Relaxed surfaces of NaHoHf2O6 (Imm2)

Miller indices refer to the conventional cell with roughly a = 5.8 Å, b = 8.0 Å, c = 5.6 Å. A slab's termination, or an adsorbate's site, needn't be the most stable one. Unless it was free, the lattice is the bulk crystal's, which may come from another functional.

A (130) slab (20 Hf, 10 Ho, 10 Na and 60 O atoms), relaxed in r2SCAN+rVV10 with the first 36 atoms held:
100
Lattice="5.5701 0 0 0 18.8917 0 0 0 27.3037" pbc="T T F"
Hf 5.474 5.067 11.836
O 1.404 6.514 11.776
Hf 2.689 14.513 11.836
O 4.189 15.96 11.776
O 4.189 3.475 12.015
O 1.404 12.921 12.015
Na 0.018 8.501 12.455
O 3.284 8.501 12.455
O 0.499 17.947 12.455
Na 2.803 17.947 12.455
O 1.404 4.081 12.896
O 4.189 13.527 12.896
O 4.189 1.043 13.135
Hf 2.689 2.489 13.075
O 1.404 10.489 13.135
Hf 5.474 11.935 13.075
Ho 2.509 5.904 13.652
O 4.713 5.904 13.652
O 1.928 15.35 13.652
Ho 5.294 15.35 13.652
O 1.404 1.319 14.168
Hf 2.689 9.318 14.229
O 4.189 10.764 14.168
Hf 5.474 18.764 14.229
O 1.404 7.726 14.408
O 4.189 17.172 14.408
Na 0.018 3.306 14.848
O 3.284 3.306 14.848
O 0.499 12.752 14.848
Na 2.803 12.752 14.848
O 4.189 8.332 15.289
O 1.404 17.778 15.289
O 1.404 5.294 15.528
Hf 5.474 6.74 15.467
O 4.189 14.739 15.528
Hf 2.689 16.186 15.467
O 5.023 4.86 7.491
O 2.409 14.42 7.658
Na 5.23 18.293 7.735
O 2.892 18.243 7.924
O 1.649 2.211 8.179
O 4.34 11.437 8.278
Hf 0.046 3.293 8.43
Hf 2.86 12.73 8.484
Ho 2.779 16.244 8.725
Ho 5.362 6.478 8.849
O 4.879 16.189 8.93
O 1.801 6.972 8.959
Hf 2.569 0.761 9.302
O 4.301 2.088 9.313
O 1.382 11.747 9.323
O 4.405 8.54 9.454
Hf 5.399 10.277 9.546
O 0.842 18.666 9.739
Na 0.089 13.97 9.763
O 0.525 4.42 9.95
Na 2.775 4.021 10.196
O 3.413 13.479 10.183
O 1.484 9.384 10.436
O 3.897 18.526 10.539
Hf 2.694 7.657 10.565
O 1.56 15.756 10.62
Hf 5.45 17.107 10.631
O 4.123 6.127 10.693
Ho 5.305 1.328 11.213
O 1.918 1.761 11.214
O 4.72 10.992 11.252
Ho 2.499 11.076 11.319
Ho 2.499 0.731 15.985
O 4.72 0.816 16.051
O 1.918 10.046 16.09
Ho 5.305 10.479 16.091
O 4.123 5.68 16.611
Hf 2.694 4.15 16.738
Hf 5.45 13.592 16.673
O 1.56 14.943 16.683
O 3.897 12.173 16.764
O 1.484 2.423 16.868
Na 2.775 7.787 17.107
O 3.413 17.22 17.121
O 0.525 7.387 17.354
Na 0.089 16.729 17.54
O 0.842 12.033 17.565
Hf 5.399 1.53 17.758
O 4.405 3.267 17.85
O 1.382 0.061 17.981
O 4.301 9.719 17.991
Hf 2.569 11.046 18.002
O 1.801 4.836 18.345
O 4.879 14.51 18.373
Ho 5.362 5.329 18.455
Ho 2.779 14.455 18.578
Hf 2.86 17.969 18.82
Hf 0.046 8.514 18.873
O 4.34 0.37 19.025
O 1.649 9.597 19.125
O 2.892 12.456 19.379
Na 5.23 12.406 19.568
O 2.409 16.279 19.646
O 5.023 6.948 19.813

A (110) slab (12 Hf, 6 Ho, 6 Na and 36 O atoms), relaxed in r2SCAN+rVV10 with the first 28 atoms held:
60
Lattice="5.5701 0 0 0 9.7556 0 0 0 29.2406" pbc="T T F"
O 4.189 3.59 11.921
O 1.404 8.468 11.921
O 0.499 1.524 12.304
Na 2.803 1.524 12.304
Na 0.018 6.402 12.304
O 3.284 6.402 12.304
O 1.404 4.337 12.686
O 4.189 9.214 12.686
Hf 5.474 3.106 13.448
Hf 2.689 7.984 13.448
O 4.189 1.806 14.385
O 1.404 6.684 14.385
Ho 2.509 4.725 14.62
O 4.713 4.725 14.62
O 1.928 9.603 14.62
Ho 5.294 9.603 14.62
O 1.404 2.767 14.855
O 4.189 7.644 14.855
Hf 2.689 1.467 15.792
Hf 5.474 6.345 15.792
O 4.189 0.236 16.554
O 1.404 5.114 16.554
Na 0.018 3.049 16.937
O 3.284 3.049 16.937
O 0.499 7.926 16.937
Na 2.803 7.926 16.937
O 1.404 0.983 17.32
O 4.189 5.861 17.32
Na 5.425 9.752 7.647
O 0.955 7.675 7.963
O 3.133 9.713 7.951
O 4.579 2.496 8.215
Hf 2.932 1.692 8.841
Hf 5.491 6.552 9.142
Ho 2.389 8.438 9.485
O 1.131 0.562 9.67
O 4.362 4.98 9.705
O 1.972 3.327 9.841
Ho 5.433 2.945 10.113
O 4.588 8.023 10.055
O 1.48 6.25 10.221
O 3.955 1.124 10.419
Hf 2.78 4.856 11.119
Hf 5.476 9.654 11.22
Hf 5.476 9.553 18.021
Hf 2.78 4.594 18.122
O 3.955 8.327 18.821
O 1.48 3.201 19.02
Ho 5.433 6.506 19.127
O 4.588 1.427 19.185
O 1.972 6.124 19.4
O 4.362 4.47 19.536
O 1.131 8.889 19.57
Ho 2.389 1.013 19.755
Hf 5.491 2.899 20.099
Hf 2.932 7.759 20.399
O 4.579 6.954 21.025
O 0.955 1.776 21.277
O 3.133 9.493 21.29
Na 5.425 9.455 21.594

A (130) slab (32 Hf, 16 Ho, 16 Na and 96 O atoms), relaxed in r2SCAN+rVV10 with the first 56 atoms held:
160
Lattice="5.5701 0 0 0 18.8917 0 0 0 34.4819" pbc="T T F"
O 1.404 1.318 14.168
Hf 2.689 9.318 14.229
O 4.189 10.764 14.168
Hf 5.474 18.764 14.229
O 1.404 7.726 14.408
O 4.189 17.172 14.408
Na 0.018 3.306 14.848
O 3.284 3.306 14.848
O 0.499 12.752 14.848
Na 2.803 12.752 14.848
O 4.189 8.332 15.289
O 1.404 17.778 15.289
O 1.404 5.294 15.528
Hf 5.474 6.74 15.467
O 4.189 14.739 15.528
Hf 2.689 16.186 15.467
Ho 2.509 0.708 16.045
O 4.713 0.708 16.045
O 1.928 10.154 16.045
Ho 5.294 10.154 16.045
Hf 2.689 4.123 16.622
O 4.189 5.569 16.561
Hf 5.474 13.569 16.622
O 1.404 15.015 16.561
O 1.404 2.531 16.8
O 4.189 11.977 16.8
O 0.499 7.557 17.241
Na 2.803 7.557 17.241
Na 0.018 17.003 17.241
O 3.284 17.003 17.241
O 4.189 3.137 17.681
O 1.404 12.583 17.681
O 1.404 0.098 17.921
Hf 5.474 1.545 17.86
O 4.189 9.544 17.921
Hf 2.689 10.99 17.86
O 1.928 4.959 18.437
Ho 5.294 4.959 18.437
Ho 2.509 14.405 18.437
O 4.713 14.405 18.437
O 4.189 0.374 18.954
Hf 5.474 8.373 19.014
O 1.404 9.82 18.954
Hf 2.689 17.819 19.014
O 4.189 6.781 19.193
O 1.404 16.227 19.193
O 0.499 2.361 19.634
Na 2.803 2.361 19.634
Na 0.018 11.807 19.634
O 3.284 11.807 19.634
O 1.404 7.387 20.074
O 4.189 16.833 20.074
O 4.189 4.349 20.313
Hf 2.689 5.795 20.253
O 1.404 13.795 20.313
Hf 5.474 15.241 20.253
O 5.018 4.874 7.574
O 2.485 14.463 7.654
Na 5.264 18.374 7.716
O 2.956 18.32 7.87
O 1.682 2.249 8.204
O 4.207 11.36 8.356
Hf 0.058 3.297 8.48
Hf 2.802 12.752 8.478
Ho 2.798 16.33 8.678
O 1.824 7.056 8.902
O 4.881 16.169 8.942
Ho 5.405 6.439 8.985
Hf 2.596 0.78 9.294
O 4.345 2.041 9.339
O 1.258 11.845 9.293
O 4.468 8.496 9.566
Hf 5.381 10.284 9.59
O 0.882 18.632 9.694
Na 0.015 13.972 9.945
O 0.533 4.448 9.983
Na 2.772 3.997 10.242
O 3.328 13.374 10.25
O 1.563 9.507 10.442
Hf 2.674 7.705 10.524
O 3.883 18.448 10.527
O 1.667 15.855 10.597
Hf 5.47 17.103 10.618
O 3.999 6.048 10.81
O 1.94 1.78 11.212
Ho 5.336 1.255 11.27
O 4.685 10.965 11.303
Ho 2.471 11.303 11.282
O 1.244 6.636 11.65
O 4.371 15.766 11.795
Hf 5.456 5.028 11.91
Hf 2.672 14.589 11.853
O 4.388 3.295 12.011
O 1.208 13.111 11.973
Na 5.551 8.461 12.421
O 0.462 18.079 12.39
O 3.235 8.334 12.535
Na 2.757 17.968 12.484
O 1.573 4.204 12.782
O 4.025 13.425 12.972
Hf 2.733 2.496 13.059
O 1.46 10.604 13.135
Hf 5.443 11.96 13.106
O 4.108 0.948 13.175
Ho 2.532 6.081 13.486
O 1.927 15.404 13.61
O 4.737 5.87 13.656
Ho 5.293 15.278 13.693
Ho 2.508 9.281 20.789
O 1.952 18.689 20.825
O 4.712 9.155 20.872
Ho 5.317 18.478 20.996
O 1.323 4.72 21.307
O 4.245 13.955 21.347
Hf 5.518 3.172 21.422
Hf 2.658 12.599 21.376
O 1.24 11.134 21.51
O 4.358 1.463 21.7
O 0.45 16.226 21.947
Na 5.543 6.591 21.998
O 3.247 6.48 22.092
Na 2.766 16.098 22.061
O 1.603 2.373 22.471
O 3.993 11.449 22.509
Hf 2.67 0.64 22.572
Hf 5.457 9.97 22.629
O 1.586 8.793 22.687
O 4.029 17.923 22.832
Ho 2.551 4.413 23.212
Ho 5.256 13.256 23.2
O 1.9 13.594 23.179
O 4.725 3.887 23.27
O 1.214 18.511 23.672
Hf 2.685 7.456 23.863
O 4.452 8.704 23.885
O 1.098 6.111 23.955
O 4.348 15.053 24.04
Hf 5.459 16.854 23.958
Na 5.557 1.67 24.24
O 0.543 11.186 24.232
O 3.318 1.219 24.499
Na 2.8 10.587 24.537
O 3.667 5.927 24.788
Hf 2.596 14.275 24.892
O 1.683 16.064 24.916
O 1.56 3.627 25.143
Hf 5.381 4.888 25.188
O 4.043 12.714 25.189
O 2.096 8.39 25.54
Ho 2.62 18.12 25.497
O 4.609 17.503 25.58
Ho 0.013 8.229 25.804
Hf 2.843 2.371 26.002
Hf 0.017 11.807 26.004
O 1.422 13.199 26.126
O 4.467 3.418 26.278
O 0.171 6.239 26.612
Na 2.479 6.185 26.766
O 5.271 10.096 26.828
O 2.233 0.793 26.908

A (100) slab (8 Hf, 4 Ho, 4 Na and 24 O atoms), relaxed in r2SCAN+rVV10 with the first 16 atoms held:
40
Lattice="5.5701 0 0 0 7.9029 0 0 0 26.5976" pbc="T T F"
Ho 2.509 0 11.869
O 4.713 0 11.869
Hf 5.474 1.999 11.869
O 0.499 3.951 11.869
Na 2.803 3.951 11.869
Hf 5.474 5.904 11.869
O 1.404 1.449 13.208
O 1.404 6.454 13.208
O 4.189 2.503 13.39
O 4.189 5.4 13.39
Na 0.018 0 14.729
O 3.284 0 14.729
Hf 2.689 1.953 14.729
O 1.928 3.951 14.729
Ho 5.294 3.951 14.729
Hf 2.689 5.95 14.729
O 4.611 2.354 8.073
O 4.611 5.548 8.073
O 2.052 3.951 8.716
O 2.985 0 8.815
Na 5.516 0 8.909
Hf 2.922 2.023 8.988
Hf 2.922 5.88 8.988
Ho 5.469 3.951 9.185
O 1.335 1.534 10.433
O 1.335 6.369 10.433
O 3.986 2.499 10.565
O 3.986 5.404 10.565
O 1.201 1.452 16.033
O 1.201 6.45 16.033
O 4.12 2.418 16.164
O 4.12 5.485 16.164
Ho 2.684 0 17.413
Hf 0.137 1.928 17.61
Hf 0.137 5.975 17.61
Na 2.731 3.951 17.689
O 0.199 3.951 17.783
O 4.838 0 17.881
O 1.826 1.597 18.525
O 1.826 6.306 18.525

A (100) slab (12 Hf, 6 Ho, 6 Na and 36 O atoms), relaxed in r2SCAN+rVV10 with the first 24 atoms held:
60
Lattice="5.5701 0 0 0 7.9029 0 0 0 32.3174" pbc="T T F"
O 1.404 1.449 13.208
O 1.404 6.454 13.208
O 4.189 2.503 13.39
O 4.189 5.4 13.39
Na 0.018 0 14.729
O 3.284 0 14.729
Hf 2.689 1.953 14.729
O 1.928 3.951 14.729
Ho 5.294 3.951 14.729
Hf 2.689 5.95 14.729
O 4.189 2.503 16.068
O 4.189 5.4 16.068
O 1.404 1.449 16.25
O 1.404 6.454 16.25
Ho 2.509 0 17.589
O 4.713 0 17.589
Hf 5.474 1.999 17.589
O 0.499 3.951 17.589
Na 2.803 3.951 17.589
Hf 5.474 5.904 17.589
O 1.404 1.449 18.928
O 1.404 6.454 18.928
O 4.189 2.503 19.11
O 4.189 5.4 19.11
O 4.588 2.359 8.14
O 4.588 5.544 8.14
O 2.017 3.951 8.722
Na 5.435 0 8.95
Hf 2.893 2.051 9.021
Hf 2.893 5.851 9.021
O 3.018 0 9.066
Ho 5.468 3.951 9.29
O 1.207 1.527 10.367
O 1.207 6.376 10.367
O 3.847 2.452 10.658
O 3.847 5.451 10.658
Ho 2.451 0 11.6
O 0.415 3.951 11.659
O 4.667 0 11.843
Hf 5.445 1.955 11.891
Hf 5.445 5.948 11.891
Na 2.725 3.951 12.072
Na 5.51 0 20.245
Hf 2.66 1.996 20.426
Hf 2.66 5.907 20.426
O 1.882 3.951 20.475
O 3.2 0 20.658
Ho 5.237 3.951 20.717
O 1.062 1.499 21.66
O 1.062 6.404 21.66
O 3.992 2.424 21.95
O 3.992 5.479 21.95
Ho 2.683 0 23.028
Hf 0.108 1.9 23.296
O 0.233 3.951 23.252
Hf 0.108 6.003 23.296
Na 2.65 3.951 23.367
O 4.802 0 23.595
O 1.803 1.592 24.177
O 1.803 6.311 24.177
